Relaxed structures: P63mc MgTe(11-20) on Pca21 HfO2(110)

2 cells of MgTe(11-20) on 3 of HfO2(110), with [0001] along [1-10]; the film is strained by −2.6% and −4.2% in the plane and +3.8% along its normal. The learned potential PET-MAD placed the film on the substrate, for up to three pairs of terminations. DFT then relaxed up to 6 Å on each side of the interface, with the rest of the substrate held and the rest of the film rigid, and the same atoms of each slab alone.

The interface (60 Hf, 32 Mg, 120 O and 32 Te atoms), relaxed in r2SCAN+rVV10:
244
Lattice="0 7.2403 0 -15.1113 0 0 0 0 50.4" pbc="T T F"
O -11.71 0.472 7.513
O -6.673 0.472 7.513
O -1.636 0.472 7.513
O -13.897 3.314 7.481
O -8.86 3.314 7.481
O -3.823 3.314 7.481
O -11.291 3.242 7.657
O -6.254 3.242 7.657
O -1.217 3.242 7.657
Hf -15.079 4.904 7.925
Hf -10.042 4.904 7.925
Hf -5.005 4.904 7.925
Hf -10.133 1.577 7.958
Hf -5.096 1.577 7.958
Hf -0.059 1.577 7.958
O -14.263 6.813 8.004
O -9.226 6.813 8.004
O -4.189 6.813 8.004
O -11.846 5.319 8.816
O -6.809 5.319 8.816
O -1.772 5.319 8.816
Hf -12.584 3.36 9.235
Hf -7.547 3.36 9.235
Hf -2.51 3.36 9.235
Hf -12.57 7.155 9.257
Hf -7.533 7.155 9.257
Hf -2.496 7.155 9.257
O -13.839 1.675 9.583
O -8.802 1.675 9.583
O -3.765 1.675 9.583
O -11.296 1.631 9.692
O -6.259 1.631 9.692
O -1.222 1.631 9.692
O -14.36 4.509 9.685
O -9.323 4.509 9.685
O -4.286 4.509 9.685
O -11.888 3.944 11.106
O -6.851 3.944 11.106
O -1.814 3.944 11.106
O -13.853 6.786 11.058
O -8.816 6.786 11.058
O -3.779 6.786 11.058
O -11.333 6.698 11.199
O -6.296 6.698 11.199
O -1.259 6.698 11.199
Hf -15.09 1.244 11.371
Hf -10.053 1.244 11.371
Hf -5.016 1.244 11.371
Hf -10.096 5.037 11.518
Hf -5.059 5.037 11.518
Hf -0.022 5.037 11.518
O -14.408 3.073 11.967
O -9.371 3.073 11.967
O -4.334 3.073 11.967
O -11.899 1.577 12.411
O -6.862 1.577 12.411
O -1.824 1.577 12.411
Hf -12.59 6.875 12.917
Hf -7.553 6.875 12.917
Hf -2.515 6.875 12.917
Hf -12.59 3.377 13.045
Hf -7.553 3.377 13.045
Hf -2.515 3.377 13.045
O -13.85 5.201 13.191
O -8.813 5.201 13.191
O -3.776 5.201 13.191
O -14.417 0.687 13.266
O -9.38 0.687 13.266
O -4.343 0.687 13.266
O -11.332 5.086 13.301
O -6.295 5.086 13.301
O -1.258 5.086 13.301
O -11.899 0.195 14.742
O -6.862 0.195 14.742
O -1.824 0.195 14.742
O -13.85 3.036 14.706
O -8.813 3.036 14.706
O -3.776 3.036 14.706
O -11.332 2.921 14.817
O -6.295 2.921 14.817
O -1.258 2.921 14.817
Hf -15.108 4.745 14.962
Hf -10.071 4.745 14.962
Hf -5.034 4.745 14.962
Hf -15.108 1.247 15.09
Hf -10.071 1.247 15.09
Hf -5.034 1.247 15.09
O -14.417 6.545 15.596
O -9.38 6.545 15.596
O -4.343 6.545 15.596
O -11.899 5.05 16.028
O -6.862 5.05 16.028
O -1.824 5.05 16.028
Hf -12.59 3.107 16.535
Hf -7.553 3.107 16.535
Hf -2.515 3.107 16.535
Hf -12.59 6.85 16.662
Hf -7.553 6.85 16.662
Hf -2.515 6.85 16.662
O -13.85 1.434 16.808
O -8.813 1.434 16.808
O -3.776 1.434 16.808
O -11.332 1.319 16.918
O -6.295 1.319 16.918
O -1.258 1.319 16.918
O -14.417 4.16 16.883
O -9.38 4.16 16.883
O -4.343 4.16 16.883
O -13.85 6.509 18.323
O -8.813 6.509 18.323
O -3.776 6.509 18.323
O -11.899 3.668 18.359
O -6.862 3.668 18.359
O -1.824 3.668 18.359
O -11.332 6.394 18.434
O -6.295 6.394 18.434
O -1.258 6.394 18.434
Hf -15.108 0.978 18.579
Hf -10.071 0.978 18.579
Hf -5.034 0.978 18.579
Hf -15.108 4.721 18.707
Hf -10.071 4.721 18.707
Hf -5.034 4.721 18.707
O -14.414 2.761 19.203
O -9.401 2.78 19.215
O -4.318 2.79 19.199
O -11.912 1.256 19.642
O -6.861 1.306 19.619
O -1.755 1.278 19.741
Hf -12.565 6.53 20.134
Hf -7.574 6.604 20.141
Hf -12.55 3.076 20.246
Hf -2.539 6.575 20.163
Hf -7.579 3.108 20.295
Hf -2.548 3.07 20.291
O -13.841 4.868 20.409
O -8.817 4.93 20.401
O -3.785 4.932 20.426
O -14.417 0.332 20.495
O -9.373 0.443 20.509
O -4.265 0.492 20.505
O -11.322 4.791 20.547
O -6.309 4.831 20.516
O -1.267 4.719 20.579
O -13.831 2.621 21.885
O -11.837 7.015 21.949
O -6.829 7.22 21.939
O -11.353 2.662 22.002
O -6.339 2.669 22.014
O -3.815 2.839 21.981
O -8.854 2.856 21.996
O -1.855 6.984 22.087
Hf -0.065 0.806 22.245
O -1.283 2.51 22.207
Hf -15.053 4.326 22.216
Hf -5.138 4.498 22.225
Hf -10.092 4.51 22.334
Hf -10.115 0.975 22.36
Hf -5 1.076 22.38
O -4.578 6.362 22.724
O -14.354 6.171 22.779
O -9.306 6.277 22.822
O -6.863 4.771 23.284
O -11.83 4.714 23.492
O -1.533 4.693 23.462
Hf -12.679 2.733 23.638
O -8.733 1.121 23.798
Hf -7.697 2.861 23.8
Hf -2.632 2.936 23.808
Hf -12.645 6.613 23.83
Hf -7.481 6.728 23.753
O -3.487 1.084 23.884
Hf -2.799 6.296 23.853
O -14.075 1.098 23.984
O -3.952 4.38 24.043
O -11.496 1.069 24.074
O -14.291 3.831 24.075
O -6.212 1.265 24.215
O -9.28 4.077 24.251
O -1.317 6.74 25.045
Mg -0.313 4.972 25.266
Mg 0 0.751 25.752
Mg -5.894 1.207 26.242
Mg -9.143 4.637 26.192
Te -6.369 5.74 26.296
Te -1.599 2.824 26.458
Te -13.227 6.117 26.539
Te -8.385 2.168 26.774
Te -12.796 2.287 28.31
Te -2.219 6.053 28.424
Te -4.966 2.362 28.627
Mg -4.809 5.145 28.646
Te -9.883 5.869 28.592
Mg -10.228 1.38 28.669
Mg -2.423 1.473 28.893
Mg -12.418 4.894 28.95
Mg -13.665 1.586 30.867
Mg -1.263 5.246 30.892
Mg -6.251 1.495 30.962
Te -8.895 2.3 30.956
Mg -8.711 5.06 30.991
Te -6.104 5.964 30.955
Te -13.724 6.054 31.041
Te -1.165 2.474 31.082
Mg -9.988 1.489 33.34
Mg -2.432 1.489 33.34
Te -12.596 2.355 33.34
Te -5.04 2.355 33.34
Mg -12.525 5.108 33.34
Mg -4.97 5.108 33.34
Te -9.922 5.977 33.34
Te -2.367 5.977 33.34
Mg -13.765 1.489 35.703
Mg -6.21 1.489 35.703
Te -8.818 2.355 35.703
Te -1.262 2.355 35.703
Mg -8.747 5.108 35.703
Mg -1.192 5.108 35.703
Te -13.7 5.977 35.703
Te -6.145 5.977 35.703
Mg -9.988 1.489 38.066
Mg -2.432 1.489 38.066
Te -12.596 2.355 38.066
Te -5.04 2.355 38.066
Mg -12.525 5.108 38.066
Mg -4.97 5.108 38.066
Te -9.922 5.977 38.066
Te -2.367 5.977 38.066
Te -8.847 2.384 40.415
Te -1.291 2.384 40.415
Te -13.667 6.005 40.415
Te -6.112 6.005 40.415
Mg -13.75 1.559 40.506
Mg -6.194 1.559 40.506
Mg -8.765 5.178 40.504
Mg -1.209 5.178 40.504
Mg -10.441 1.132 42.292
Mg -2.886 1.132 42.292
Mg -12.07 4.758 42.287
Mg -4.514 4.758 42.287
Te -12.79 2.257 43.004
Te -5.235 2.257 43.004
Te -9.718 5.875 43.003
Te -2.163 5.875 43.003

The strained slab of P63mc MgTe(11-20) alone (32 Mg and 32 Te atoms), relaxed in r2SCAN+rVV10:
64
Lattice="0 7.2403 0 -15.1113 0 0 0 0 30.24" pbc="T T F"
Te -9.009 2.223 6.637
Te -1.453 2.221 6.635
Te -13.479 5.84 6.632
Te -5.923 5.841 6.632
Mg -14.227 1.086 7.367
Mg -6.672 1.085 7.367
Mg -8.262 4.709 7.374
Mg -0.707 4.709 7.373
Mg -9.996 1.511 9.115
Mg -2.44 1.511 9.115
Mg -12.499 5.129 9.114
Mg -4.943 5.129 9.114
Te -12.643 2.341 9.251
Te -5.087 2.341 9.251
Te -9.852 5.962 9.253
Te -2.296 5.963 9.252
Mg -13.792 1.465 11.619
Mg -6.237 1.464 11.619
Te -8.853 2.33 11.553
Te -1.297 2.331 11.553
Mg -8.705 5.086 11.623
Mg -1.149 5.087 11.623
Te -13.644 5.95 11.551
Te -6.088 5.949 11.55
Mg -9.98 1.483 13.945
Mg -2.424 1.483 13.945
Te -12.588 2.349 13.944
Te -5.033 2.349 13.944
Mg -12.518 5.102 13.945
Mg -4.962 5.102 13.945
Te -9.915 5.971 13.944
Te -2.359 5.971 13.944
Mg -13.758 1.483 16.308
Mg -6.202 1.483 16.308
Te -8.811 2.349 16.307
Te -1.255 2.349 16.307
Mg -8.74 5.102 16.307
Mg -1.184 5.102 16.307
Te -13.693 5.971 16.307
Te -6.137 5.971 16.307
Mg -9.98 1.483 18.67
Mg -2.424 1.483 18.67
Te -12.588 2.349 18.67
Te -5.033 2.349 18.67
Mg -12.518 5.102 18.67
Mg -4.962 5.102 18.67
Te -9.915 5.971 18.67
Te -2.359 5.971 18.67
Te -8.839 2.378 21.019
Te -1.284 2.378 21.019
Te -13.66 5.999 21.019
Te -6.104 5.999 21.019
Mg -13.742 1.553 21.111
Mg -6.187 1.553 21.111
Mg -8.758 5.172 21.108
Mg -1.202 5.172 21.108
Mg -10.434 1.126 22.896
Mg -2.878 1.126 22.896
Mg -12.062 4.751 22.891
Mg -4.507 4.751 22.891
Te -12.783 2.251 23.608
Te -5.227 2.251 23.608
Te -9.711 5.869 23.607
Te -2.155 5.869 23.607

The interface (60 Hf, 32 Mg, 120 O and 32 Te atoms), relaxed in r2SCAN+rVV10:
244
Lattice="0 7.2403 0 -15.1113 0 0 0 0 50.4" pbc="T T F"
O -12.316 5.448 7.107
O -7.279 5.448 7.107
O -2.242 5.448 7.107
Hf -12.77 3.586 7.873
Hf -7.733 3.586 7.873
Hf -2.696 3.586 7.873
O -13.766 1.646 7.994
O -11.31 1.599 7.992
O -8.729 1.646 7.994
O -6.272 1.599 7.992
O -3.692 1.646 7.994
O -1.235 1.599 7.992
Hf -12.517 7.216 8.041
Hf -7.48 7.216 8.041
Hf -2.443 7.216 8.041
O -14.539 4.338 8.153
O -9.501 4.338 8.153
O -4.464 4.338 8.153
O -13.875 6.777 9.494
O -8.838 6.777 9.494
O -3.801 6.777 9.494
Hf -15.105 1.331 9.617
Hf -10.068 1.331 9.617
Hf -5.031 1.331 9.617
O -11.971 4.017 9.579
O -6.934 4.017 9.579
O -1.897 4.017 9.579
O -11.326 6.713 9.648
O -6.289 6.713 9.648
O -1.252 6.713 9.648
Hf -15.108 5.002 9.934
Hf -10.07 5.002 9.934
Hf -5.033 5.002 9.934
O -14.447 3.06 10.456
O -9.409 3.06 10.456
O -4.372 3.06 10.456
O -11.924 1.602 10.811
O -6.886 1.602 10.811
O -1.849 1.602 10.811
Hf -12.62 6.926 11.393
Hf -7.582 6.926 11.393
Hf -2.545 6.926 11.393
Hf -12.605 3.368 11.524
Hf -7.568 3.368 11.524
Hf -2.531 3.368 11.524
O -13.845 5.207 11.647
O -8.808 5.207 11.647
O -3.771 5.207 11.647
O -14.422 0.696 11.7
O -9.385 0.696 11.7
O -4.348 0.696 11.7
O -11.333 5.075 11.749
O -6.296 5.075 11.749
O -1.259 5.075 11.749
O -11.899 0.195 13.197
O -6.862 0.195 13.197
O -1.824 0.195 13.197
O -13.85 3.036 13.162
O -8.813 3.036 13.162
O -3.776 3.036 13.162
O -11.332 2.921 13.272
O -6.295 2.921 13.272
O -1.258 2.921 13.272
Hf -15.108 4.745 13.418
Hf -10.071 4.745 13.418
Hf -5.034 4.745 13.418
Hf -15.108 1.247 13.545
Hf -10.071 1.247 13.545
Hf -5.034 1.247 13.545
O -14.417 6.545 14.051
O -9.38 6.545 14.051
O -4.343 6.545 14.051
O -11.899 5.05 14.484
O -6.862 5.05 14.484
O -1.824 5.05 14.484
Hf -12.59 3.107 14.99
Hf -7.553 3.107 14.99
Hf -2.515 3.107 14.99
Hf -12.59 6.85 15.118
Hf -7.553 6.85 15.118
Hf -2.515 6.85 15.118
O -13.85 1.434 15.263
O -8.813 1.434 15.263
O -3.776 1.434 15.263
O -14.417 4.16 15.338
O -9.38 4.16 15.338
O -4.343 4.16 15.338
O -11.332 1.319 15.373
O -6.295 1.319 15.373
O -1.258 1.319 15.373
O -11.899 3.668 16.814
O -6.862 3.668 16.814
O -1.824 3.668 16.814
O -13.85 6.509 16.779
O -8.813 6.509 16.779
O -3.776 6.509 16.779
O -11.332 6.394 16.889
O -6.295 6.394 16.889
O -1.258 6.394 16.889
Hf -15.108 0.978 17.035
Hf -10.071 0.978 17.035
Hf -5.034 0.978 17.035
Hf -15.108 4.721 17.163
Hf -10.071 4.721 17.163
Hf -5.034 4.721 17.163
O -14.417 2.778 17.669
O -9.38 2.778 17.669
O -4.343 2.778 17.669
O -11.899 1.283 18.101
O -6.862 1.283 18.101
O -1.824 1.283 18.101
Hf -12.59 6.581 18.607
Hf -7.553 6.581 18.607
Hf -2.515 6.581 18.607
Hf -12.59 3.083 18.735
Hf -7.553 3.083 18.735
Hf -2.515 3.083 18.735
O -13.85 4.907 18.88
O -8.813 4.907 18.88
O -3.776 4.907 18.88
O -14.417 0.393 18.955
O -9.38 0.393 18.955
O -4.343 0.393 18.955
O -11.332 4.792 18.991
O -6.295 4.792 18.991
O -1.258 4.792 18.991
O -13.851 2.739 20.351
O -8.805 2.712 20.383
O -3.781 2.713 20.406
O -11.895 7.149 20.446
O -6.289 2.62 20.525
O -1.268 2.593 20.513
O -11.342 2.691 20.483
O -1.857 7.106 20.462
O -6.872 7.153 20.45
Hf -10.043 4.451 20.613
Hf -0.031 4.459 20.607
Hf -5.02 4.416 20.656
Hf -5.025 0.943 20.781
Hf -0.036 0.917 20.758
Hf -10.103 0.965 20.769
O -14.413 6.215 21.267
O -9.386 6.277 21.279
O -4.403 6.221 21.394
O -1.928 4.728 21.631
O -6.867 4.76 21.688
O -11.693 4.829 21.93
Hf -12.694 2.831 22.19
Hf -7.58 2.846 22.258
Hf -2.419 2.846 22.37
O -14.579 3.747 22.427
Hf -7.606 6.516 22.398
O -13.887 1.134 22.457
O -9.412 3.827 22.495
Hf -2.502 6.45 22.454
Hf -12.601 6.655 22.471
O -8.831 1.132 22.572
O -3.744 1.086 22.578
O -11.375 1.197 22.612
O -4.353 3.737 22.642
O -6.317 1.04 22.66
O -1.271 0.969 22.659
O -7.073 3.571 24.038
O -12.559 3.764 23.968
Hf -10.623 4.485 23.968
O -8.941 6.053 24.046
O -13.91 6.217 23.956
Hf -4.974 0.511 24.096
O -1.666 3.467 24.07
O -1.225 6.003 24.087
O -6.329 6.158 24.101
Hf -0.042 0.527 24.205
Hf -10.044 0.794 24.225
O -3.779 6.038 24.205
O -11.381 6.477 24.191
Hf -14.806 4.241 24.338
Hf -5.267 4.248 24.325
O -10.27 2.7 24.762
O -14.448 2.225 24.981
O -5.017 2.208 25.101
Mg -7.745 5.728 25.57
Mg -2.367 5.616 25.689
Te -1.961 0.983 26.536
Te -8.36 0.939 26.662
Mg -14.465 2.243 26.932
Mg -5.914 2.224 26.874
Te -5.563 4.934 27.077
Te -14.479 4.973 27.057
Te -9.796 4.802 28.372
Te -12.632 1.146 28.702
Mg -10.007 2.082 28.701
Mg -12.42 5.595 28.79
Te -2.349 4.728 29.036
Mg -2.507 2.003 29.159
Te -5.094 1.14 29.253
Mg -4.773 5.685 29.643
Mg -9.07 5.56 31.055
Te -9.083 1.11 31.172
Mg -13.646 1.959 31.218
Te -13.51 4.73 31.224
Mg -1.056 5.525 31.313
Te -1.151 1.069 31.362
Mg -6.477 1.978 31.457
Te -6.465 4.728 31.507
Te -12.616 1.116 33.66
Te -5.061 1.116 33.66
Mg -10.008 1.982 33.66
Mg -2.452 1.982 33.66
Te -9.943 4.734 33.66
Te -2.387 4.734 33.66
Mg -12.545 5.603 33.66
Mg -4.99 5.603 33.66
Te -8.838 1.116 36.023
Te -1.283 1.116 36.023
Mg -13.785 1.982 36.023
Mg -6.23 1.982 36.023
Te -13.72 4.734 36.023
Te -6.165 4.734 36.023
Mg -8.768 5.603 36.023
Mg -1.212 5.603 36.023
Te -12.616 1.116 38.386
Te -5.061 1.116 38.386
Mg -10.008 1.982 38.386
Mg -2.452 1.982 38.386
Te -9.943 4.734 38.386
Te -2.387 4.734 38.386
Mg -12.545 5.603 38.386
Mg -4.99 5.603 38.386
Te -8.867 1.087 40.735
Te -1.312 1.087 40.735
Te -13.688 4.706 40.735
Te -6.132 4.706 40.735
Mg -13.77 1.912 40.826
Mg -6.214 1.912 40.826
Mg -8.785 5.534 40.824
Mg -1.23 5.534 40.824
Mg -10.462 2.339 42.611
Mg -2.906 2.339 42.611
Mg -12.09 5.954 42.607
Mg -4.534 5.954 42.607
Te -12.81 1.214 43.324
Te -5.255 1.214 43.324
Te -9.738 4.836 43.322
Te -2.183 4.836 43.322
